Relaxed structures: R-3m NaScO2(0001) on R-3m YOF(0001)

4 cells of NaScO2(0001) on 3 of YOF(0001), with [11-20] along [10-10]; the film is strained by +3.9% and +3.9% in the plane and −1.7% along its normal. The learned potential PET-MAD placed the film on the substrate, for up to three pairs of terminations. DFT then relaxed up to 6 Å on each side of the interface, with the rest of the substrate held and the rest of the film rigid, and the same atoms of each slab alone.

The strained slab of R-3m NaScO2(0001) alone (16 Na, 32 O and 16 Sc atoms), relaxed in r2SCAN+rVV10:
64
Lattice="0 6.5576 0 -5.6791 -3.2788 0 0 0 33.6" pbc="T T F"
Na -2.773 -0.923 6.587
Na -2.774 2.356 6.587
O -1.819 0.717 7.788
O -1.819 3.995 7.788
O -4.551 -0.922 7.914
O -4.551 2.357 7.914
Sc -0.766 2.358 8.837
Sc -0.766 5.637 8.838
Sc -3.669 0.718 8.975
Sc -3.669 3.997 8.976
O -5.573 -2.562 9.949
O -5.573 0.717 9.949
O -2.678 -0.922 9.986
O -2.678 2.357 9.986
Na -1.743 0.717 11.523
Na -1.742 3.996 11.523
Na -4.61 -0.923 11.555
Na -4.609 2.356 11.556
O -3.649 0.717 13.095
O -0.809 2.356 13.095
O -3.649 3.996 13.095
O -0.809 5.635 13.095
Sc -5.542 -2.562 14.17
Sc -2.702 -0.922 14.17
Sc -5.542 0.717 14.17
Sc -2.702 2.357 14.17
O -4.596 -0.923 15.244
O -1.756 0.716 15.244
O -4.596 2.356 15.244
O -1.756 3.995 15.244
Na -3.649 0.717 16.802
Na -0.809 2.357 16.802
Na -3.649 3.996 16.802
Na -0.809 5.636 16.802
O -5.542 -2.562 18.359
O -2.702 -0.923 18.359
O -5.542 0.717 18.359
O -2.702 2.356 18.359
Sc -4.595 -0.922 19.434
Sc -1.756 0.717 19.434
Sc -4.595 2.357 19.434
Sc -1.756 3.996 19.434
O -3.649 0.717 20.508
O -0.81 2.356 20.508
O -3.649 3.995 20.508
O -0.81 5.635 20.508
Na -5.531 -2.56 22.055
Na -2.716 -0.922 22.086
Na -5.531 0.719 22.055
Na -2.716 2.357 22.086
O -4.567 -0.921 23.627
O -1.781 0.717 23.597
O -4.567 2.358 23.627
O -1.781 3.996 23.597
Sc -0.79 2.361 24.616
Sc -0.79 5.64 24.616
Sc -3.689 0.718 24.749
Sc -3.689 3.997 24.749
O -5.586 -2.561 25.663
O -5.586 0.718 25.663
O -2.642 -0.919 25.784
O -2.642 2.36 25.784
Na -1.683 0.72 27.038
Na -1.683 3.999 27.038
